Relaxed structures: P63/mmc AuSn(10-11) on C2/m CuNbO3(110)

3 cells of AuSn(10-11) on 2 of CuNbO3(110), with [01-1-1] along [1-12]; the film is strained by +0.0% and −3.2% in the plane and +2.4% along its normal. The learned potential PET-MAD placed the film on the substrate, for up to three pairs of terminations. DFT then relaxed up to 6 Å on each side of the interface, with the rest of the substrate held and the rest of the film rigid, and the same atoms of each slab alone.

The interface (24 Au, 32 Cu, 32 Nb, 96 O and 24 Sn atoms), relaxed in r2SCAN+rVV10:
208
Lattice="-6.1618 6.6822 0 -6.5181 -6.6822 0 0 0 50.4" pbc="T T F"
O -7.829 -4.572 6.585
O -7.651 2.11 6.585
O -10.99 -0.484 7.655
O -4.65 -0.484 7.655
O -8.515 -2.023 7.842
O -2.175 -2.023 7.842
O -5.699 -3.107 7.954
O -5.521 3.576 7.954
Nb -7.531 -3.845 8.1
Nb -7.353 2.837 8.1
Nb -10.461 -2.084 8.3
Nb -4.121 -2.084 8.3
Cu -10.175 1.007 8.258
Cu -3.836 1.007 8.258
Cu -7.754 -0.448 8.565
Cu -1.414 -0.448 8.565
O -9.384 2.572 8.812
O -3.044 2.572 8.812
O -7.104 -5.542 9.148
O -6.926 1.14 9.148
O -10.34 -1.947 10.176
O -4 -1.947 10.176
O -7.696 -3.381 10.42
O -7.517 3.302 10.42
Cu -9.422 -0.429 10.727
Cu -3.082 -0.429 10.727
O -5.051 -4.508 10.86
O -4.873 2.174 10.86
Nb -9.433 2.834 10.904
Nb -3.093 2.834 10.904
Cu -6.983 -1.805 10.979
Cu -6.805 4.878 10.979
Nb -6.762 -5.299 11.137
Nb -6.584 1.383 11.137
O -8.671 1.133 11.363
O -2.33 1.133 11.363
O -6.168 -0.313 11.562
O -5.99 6.369 11.562
O -9.544 -2.972 12.536
O -3.204 -2.972 12.536
O -6.891 -4.46 12.93
O -6.713 2.222 12.93
O -10.092 -0.403 13.811
O -3.752 -0.403 13.811
O -7.586 -1.907 14.204
O -7.408 4.775 14.204
Nb -9.618 -2.072 14.273
Nb -3.279 -2.072 14.273
Cu -9.303 1.074 14.48
Cu -2.963 1.074 14.48
Nb -6.723 -3.671 14.609
O -5.018 -2.924 14.567
Nb -6.545 3.011 14.609
O -4.84 3.758 14.567
Cu -6.891 -0.323 14.897
Cu -0.551 -0.323 14.897
O -8.773 -4.028 15.075
O -8.595 2.654 15.075
O -6.265 -5.425 15.468
O -6.087 1.257 15.468
O -9.454 -1.857 16.296
O -3.115 -1.857 16.296
O -6.946 -3.254 16.689
O -6.768 3.428 16.689
Cu -8.65 -0.276 16.866
Cu -2.31 -0.276 16.866
O -4.362 -4.358 17.197
Nb -8.996 -3.611 17.154
O -4.183 2.324 17.197
Nb -8.818 3.071 17.154
Cu -6.238 -1.673 17.283
Cu -6.059 5.009 17.283
Nb -6.101 -5.21 17.49
Nb -5.923 1.472 17.49
O -7.955 1.307 17.56
O -1.615 1.307 17.56
O -11.789 -0.197 17.953
O -5.449 -0.197 17.953
O -8.828 -2.822 18.833
O -8.65 3.86 18.833
O -6.176 -4.31 19.228
O -5.997 2.372 19.228
O -9.377 -0.253 20.108
O -3.037 -0.253 20.108
O -6.871 -1.757 20.502
O -6.693 4.925 20.502
Nb -8.903 -1.922 20.571
Nb -2.563 -1.922 20.571
Cu -8.588 1.224 20.778
Cu -2.248 1.224 20.778
Nb -6.008 -3.521 20.907
O -4.302 -2.774 20.864
Nb -5.829 3.161 20.907
O -4.124 3.908 20.864
Cu -12.516 -0.173 21.195
Cu -6.176 -0.173 21.195
O -8.058 -3.878 21.373
O -7.88 2.804 21.373
O -5.55 -5.275 21.765
O -5.371 1.407 21.765
O -8.739 -1.707 22.593
O -2.399 -1.707 22.593
O -6.231 -3.104 22.986
O -6.053 3.578 22.986
Cu -7.934 -0.126 23.164
Cu -1.595 -0.126 23.164
Nb -8.281 -3.461 23.452
O -9.808 2.474 23.494
O -3.468 2.474 23.494
Nb -8.103 3.221 23.452
Cu -5.522 -1.523 23.581
Cu -5.344 5.159 23.581
Nb -5.385 -5.06 23.788
Nb -5.207 1.622 23.788
O -7.418 -5.225 23.857
O -7.24 1.457 23.857
O -11.074 -0.047 24.25
O -4.734 -0.047 24.25
O -8.113 -2.672 25.131
O -7.935 4.01 25.131
O -5.46 -4.16 25.526
O -5.282 2.522 25.526
O -8.645 -0.133 26.463
O -2.37 -0.149 26.501
O -6.133 -1.646 26.77
O -5.996 5.062 26.757
Nb -8.192 -1.817 26.889
Nb -1.878 -1.829 26.904
Cu -7.854 1.346 27.101
Cu -1.538 1.325 27.088
Nb -5.323 -3.382 27.207
O -3.577 -2.687 27.231
O -9.926 -2.628 27.189
Nb -5.14 3.334 27.188
Cu -11.818 -0.051 27.435
Cu -5.469 -0.04 27.368
O -7.32 -3.787 27.636
O -7.159 2.924 27.691
O -4.66 1.514 27.928
O -10.97 1.488 28.02
O -7.892 -1.635 28.894
O -1.59 -1.607 28.926
O -5.469 -3.062 29.334
O -5.277 3.673 29.282
Cu -7.155 -0.037 29.476
Cu -0.782 -0.045 29.536
Cu -10.939 -1.451 29.711
Nb -7.504 -3.385 29.784
O -2.737 2.564 29.751
Nb -7.322 3.338 29.826
Nb -4.41 1.631 29.889
O -9.898 -0.014 30.032
Nb -10.713 1.593 29.965
Cu -4.649 -1.577 30.078
O -6.446 1.548 30.111
O -9.138 2.681 30.084
O -6.568 -5.158 30.21
O -3.744 -0.001 30.185
O -6.984 4.081 31.433
O -7.558 -2.683 31.453
Sn -4.355 -1.498 32.827
Sn -8.455 -1.301 32.9
Au -10.725 0.701 32.907
Sn -4.294 2.255 32.87
Sn -6.297 5.395 32.975
Au -6.307 0.509 33.319
Au -2.33 0.484 33.331
Sn -6.744 -4.464 33.412
Sn -8.475 2.155 33.412
Au -10.641 -2.197 34.448
Au -6.441 -2.07 34.704
Au -2.22 -2.076 34.66
Sn -10.56 0.239 35.908
Sn -6.334 0.379 36.091
Sn -2.101 0.354 36.115
Au -4.183 2.23 36.21
Au -6.42 -4.485 36.275
Au -8.47 2.2 36.265
Sn -8.589 -2.594 36.497
Sn -4.335 -2.565 36.494
Sn -6.26 4.086 36.487
Au -8.473 -0.101 37.863
Au -4.246 -0.101 37.863
Au -6.181 6.581 37.863
Sn -6.399 -4.295 39.179
Sn -8.335 2.387 39.179
Sn -4.108 2.387 39.179
Au -8.497 -2.429 39.444
Au -4.27 -2.429 39.444
Au -6.206 4.253 39.444
Sn -10.595 -0.558 39.718
Sn -6.368 -0.558 39.718
Sn -2.142 -0.558 39.718
Au -10.461 1.906 41.065
Au -6.234 1.906 41.065
Au -2.007 1.906 41.065
Sn -8.449 -2.22 42.271
Sn -4.222 -2.22 42.271
Sn -6.157 4.463 42.271
Au -10.544 -0.42 42.657
Au -6.317 -0.42 42.657
Au -2.091 -0.42 42.657
Sn -6.48 -5.404 43.054
Sn -8.415 1.278 43.054
Sn -4.189 1.278 43.054
Au -6.345 -2.919 43.862
Au -8.28 3.763 43.862
Au -4.053 3.763 43.862

The strained slab of P63/mmc AuSn(10-11) alone (24 Au and 24 Sn atoms), relaxed in r2SCAN+rVV10:
48
Lattice="-6.1618 6.6822 0 -6.5181 -6.6822 0 0 0 25.6" pbc="T T F"
Sn -8.528 -1.495 7.236
Sn -4.302 -1.495 7.236
Sn -6.237 5.188 7.236
Au -10.693 0.395 7.736
Au -6.466 0.395 7.736
Au -2.239 0.395 7.736
Sn -6.636 -4.615 7.768
Sn -8.571 2.066 7.768
Sn -4.344 2.066 7.769
Au -10.615 -2.169 9.042
Au -6.388 -2.169 9.043
Au -2.162 -2.169 9.043
Sn -10.53 0.269 10.502
Sn -6.303 0.269 10.502
Sn -2.076 0.269 10.502
Au -6.453 -4.52 10.674
Au -8.388 2.162 10.674
Au -4.161 2.163 10.674
Sn -8.527 -2.624 10.921
Sn -4.3 -2.624 10.921
Sn -6.235 4.059 10.921
Au -8.432 -0.146 12.307
Au -4.205 -0.146 12.307
Au -6.141 6.536 12.307
Sn -6.359 -4.34 13.623
Sn -8.294 2.342 13.623
Sn -4.067 2.342 13.623
Au -8.457 -2.474 13.888
Au -4.23 -2.474 13.888
Au -6.165 4.208 13.888
Sn -10.554 -0.604 14.162
Sn -6.328 -0.604 14.162
Sn -2.101 -0.604 14.162
Au -10.42 1.86 15.509
Au -6.194 1.86 15.509
Au -1.967 1.86 15.509
Sn -8.408 -2.265 16.715
Sn -4.181 -2.265 16.715
Sn -6.117 4.417 16.715
Au -10.503 -0.465 17.102
Au -6.277 -0.465 17.102
Au -2.05 -0.465 17.102
Sn -6.439 -5.449 17.498
Sn -8.375 1.233 17.498
Sn -4.148 1.233 17.498
Au -6.304 -2.965 18.306
Au -8.24 3.718 18.306
Au -4.013 3.718 18.306

The strained slab of P63/mmc AuSn(10-11) alone (24 Au and 24 Sn atoms), relaxed in r2SCAN+rVV10:
48
Lattice="-6.1618 6.6822 0 -6.5181 -6.6822 0 0 0 24" pbc="T T F"
Au -8.205 -1.05 6.517
Au -3.978 -1.05 6.518
Au -5.914 5.632 6.517
Sn -6.111 -5.21 7.214
Sn -8.046 1.473 7.213
Sn -3.819 1.473 7.213
Au -8.207 -3.534 7.771
Au -3.98 -3.534 7.771
Au -5.915 3.148 7.771
Sn -10.32 -1.723 8.043
Sn -6.094 -1.723 8.043
Sn -1.867 -1.723 8.043
Au -10.243 0.792 9.252
Au -6.017 0.792 9.252
Au -1.789 0.792 9.252
Sn -8.197 -3.416 10.651
Sn -3.97 -3.416 10.651
Sn -5.906 3.266 10.651
Au -10.272 -1.502 10.918
Au -6.045 -1.502 10.918
Au -1.819 -1.502 10.918
Sn -6.2 -6.307 11.132
Sn -8.135 0.375 11.132
Sn -3.909 0.376 11.132
Au -6.106 -3.828 12.479
Au -8.041 2.854 12.479
Au -3.815 2.854 12.479
Sn -10.204 -1.346 13.831
Sn -5.977 -1.346 13.831
Sn -1.75 -1.346 13.831
Au -6.132 -6.153 14.11
Au -8.067 0.529 14.11
Au -3.841 0.529 14.11
Sn -8.23 -4.315 14.317
Sn -10.165 2.367 14.317
Sn -5.939 2.367 14.317
Au -8.109 -1.872 15.668
Au -3.882 -1.872 15.668
Au -5.817 4.81 15.668
Sn -6.023 -6.115 17.053
Au -8.125 -4.429 17.141
Sn -7.958 0.567 17.053
Sn -3.731 0.567 17.053
Au -10.06 2.253 17.141
Au -5.833 2.253 17.141
Sn -10.233 -2.49 17.499
Sn -6.007 -2.49 17.499
Sn -7.942 4.192 17.499

The interface (24 Au, 32 Cu, 32 Nb, 96 O and 24 Sn atoms), relaxed in r2SCAN+rVV10:
208
Lattice="-6.1618 6.6822 0 -6.5181 -6.6822 0 0 0 51.2" pbc="T T F"
O -10.706 -1.874 6.785
O -4.366 -1.874 6.785
O -8.37 -3.235 7.221
Cu -9.998 -0.263 7.214
Cu -3.658 -0.263 7.214
O -8.191 3.447 7.221
Cu -7.665 -1.564 7.323
Cu -7.487 5.119 7.323
O -5.78 -4.216 7.438
O -5.602 2.466 7.438
O -6.949 0.064 7.569
O -0.609 0.064 7.569
O -9.322 1.391 7.63
O -2.982 1.391 7.63
Nb -4.042 -3.421 7.677
Nb -3.864 3.261 7.677
Nb -7.504 -4.897 7.962
Nb -7.326 1.785 7.962
O -3.988 -3.029 9.477
O -3.81 3.653 9.477
O -7.512 -4.63 9.836
O -7.334 2.052 9.836
O -10.877 -0.506 10.794
O -4.537 -0.506 10.794
O -8.306 -2.053 11.136
O -8.128 4.629 11.136
Nb -10.33 -2.163 11.228
Nb -3.99 -2.163 11.228
Cu -10.047 0.952 11.441
Cu -3.707 0.952 11.441
O -5.739 -3.066 11.516
O -5.56 3.616 11.516
Nb -7.424 -3.82 11.566
Nb -7.246 2.862 11.566
Cu -7.615 -0.471 11.843
Cu -1.275 -0.471 11.843
O -9.297 2.518 12.002
O -2.957 2.518 12.002
O -6.98 -5.575 12.41
O -6.802 1.107 12.41
O -10.17 -2.007 13.238
O -3.83 -2.007 13.238
O -7.661 -3.404 13.631
O -7.483 3.278 13.631
Cu -9.365 -0.426 13.808
Cu -3.025 -0.426 13.808
O -5.077 -4.508 14.139
O -4.899 2.174 14.139
Nb -9.534 2.922 14.097
Nb -3.193 2.922 14.097
Cu -6.953 -1.823 14.226
Cu -6.775 4.859 14.226
Nb -6.816 -5.36 14.432
Nb -6.638 1.322 14.432
O -8.67 1.157 14.502
O -2.33 1.157 14.502
O -6.164 -0.347 14.895
O -5.986 6.335 14.895
O -9.544 -2.972 15.775
O -3.204 -2.972 15.775
O -6.891 -4.46 16.17
O -6.713 2.222 16.17
O -10.092 -0.403 17.051
O -3.752 -0.403 17.051
O -7.586 -1.907 17.444
O -7.408 4.775 17.444
Nb -9.618 -2.072 17.513
Nb -3.279 -2.072 17.513
Cu -9.303 1.074 17.72
Cu -2.963 1.074 17.72
Nb -6.723 -3.671 17.849
O -5.018 -2.924 17.806
Nb -6.545 3.011 17.849
O -4.84 3.758 17.806
Cu -6.891 -0.323 18.137
Cu -0.551 -0.323 18.137
O -8.773 -4.028 18.315
O -8.595 2.654 18.315
O -6.265 -5.425 18.708
O -6.087 1.257 18.708
O -9.454 -1.857 19.535
O -3.115 -1.857 19.535
O -6.946 -3.254 19.928
O -6.768 3.428 19.928
Cu -8.65 -0.276 20.106
Cu -2.31 -0.276 20.106
O -4.362 -4.358 20.437
Nb -8.996 -3.611 20.394
O -4.183 2.324 20.437
Nb -8.818 3.071 20.394
Cu -6.238 -1.673 20.523
Cu -6.059 5.009 20.523
Nb -6.101 -5.21 20.73
Nb -5.923 1.472 20.73
O -7.955 1.307 20.799
O -1.615 1.307 20.799
O -11.789 -0.197 21.192
O -5.449 -0.197 21.192
O -8.828 -2.822 22.073
O -8.65 3.86 22.073
O -6.176 -4.31 22.468
O -5.997 2.372 22.468
O -9.377 -0.253 23.348
O -3.037 -0.253 23.348
O -6.871 -1.757 23.741
O -6.693 4.925 23.741
Nb -8.903 -1.922 23.811
Nb -2.563 -1.922 23.811
Cu -8.588 1.224 24.017
Cu -2.248 1.224 24.017
Nb -6.008 -3.521 24.146
O -4.302 -2.774 24.104
Nb -5.829 3.161 24.146
O -4.124 3.908 24.104
Cu -12.516 -0.173 24.435
Cu -6.176 -0.173 24.435
O -8.058 -3.878 24.612
O -7.88 2.804 24.612
O -5.55 -5.275 25.005
O -5.371 1.407 25.005
O -8.739 -1.707 25.833
O -2.399 -1.707 25.833
O -6.247 -3.106 26.238
O -6.057 3.572 26.246
Cu -7.919 -0.132 26.395
Cu -1.583 -0.134 26.391
Nb -8.291 -3.465 26.668
O -9.81 2.452 26.707
O -3.474 2.466 26.723
Nb -8.122 3.203 26.663
Cu -5.518 -1.536 26.815
Cu -5.337 5.153 26.811
Nb -5.4 -5.099 27.025
Nb -5.208 1.607 27.027
O -7.427 -5.235 27.099
O -7.241 1.453 27.1
O -11.051 -0.074 27.494
O -4.712 -0.064 27.452
O -8.241 -2.661 28.388
O -8.007 4.014 28.387
O -5.416 -4.15 28.724
O -5.223 2.465 28.819
Nb -8.231 -2.145 30.208
Nb -8.08 4.452 30.222
O -8.651 -0.4 30.25
O -2.202 -0.448 30.3
O -6.247 -1.768 30.363
Nb -5.389 -3.672 30.52
O -6.029 4.85 30.51
Nb -5.199 3.049 30.559
O -3.647 -2.842 30.705
O -9.956 -2.904 30.778
Cu -1.523 1.132 30.836
O -7.331 -3.866 30.96
O -7.19 2.801 31.035
Cu -5.649 -0.178 31.094
Cu -7.987 1.106 31.09
Cu -11.867 -0.236 31.19
O -11.081 1.434 31.375
O -4.903 1.48 31.625
Sn -9.557 1.031 33.307
Au -7.335 -0.844 33.373
Sn -0.975 0.783 33.431
Sn -5.279 -2.679 33.742
Sn -5.158 0.888 33.693
Au -11.477 -1.008 33.791
Sn -9.32 -2.583 33.934
Au -3.135 -1.023 33.884
Sn -7.144 4.053 33.987
Au -5.421 -5.086 35.196
Au -7.386 1.591 35.198
Au -2.961 1.651 35.202
Sn -7.413 -0.82 36.511
Au -5.286 -2.617 36.639
Sn -11.6 -0.839 36.612
Sn -3.108 -0.784 36.659
Au -9.5 -2.703 36.827
Au -7.247 3.952 36.851
Sn -7.402 -4.573 37.109
Sn -9.428 2.096 37.068
Sn -5.137 2.146 37.143
Au -9.45 -0.4 38.429
Au -5.224 -0.4 38.429
Au -0.997 -0.4 38.429
Sn -9.588 -2.888 39.745
Sn -5.362 -2.888 39.745
Sn -7.297 3.794 39.745
Au -7.491 -4.754 40.011
Au -9.426 1.928 40.011
Au -5.199 1.928 40.011
Sn -11.555 0.058 40.285
Sn -7.328 0.058 40.285
Sn -3.101 0.058 40.285
Au -7.462 -2.406 41.631
Au -3.236 -2.406 41.631
Au -5.171 4.276 41.631
Sn -7.539 -4.963 42.838
Sn -9.474 1.719 42.838
Sn -5.248 1.719 42.838
Au -11.606 -0.08 43.224
Au -7.379 -0.08 43.224
Au -3.153 -0.08 43.224
Sn -9.508 -1.779 43.62
Sn -5.281 -1.779 43.62
Sn -7.216 4.904 43.62
Au -5.416 -4.263 44.429
Au -7.351 2.419 44.429
Au -3.125 2.419 44.429
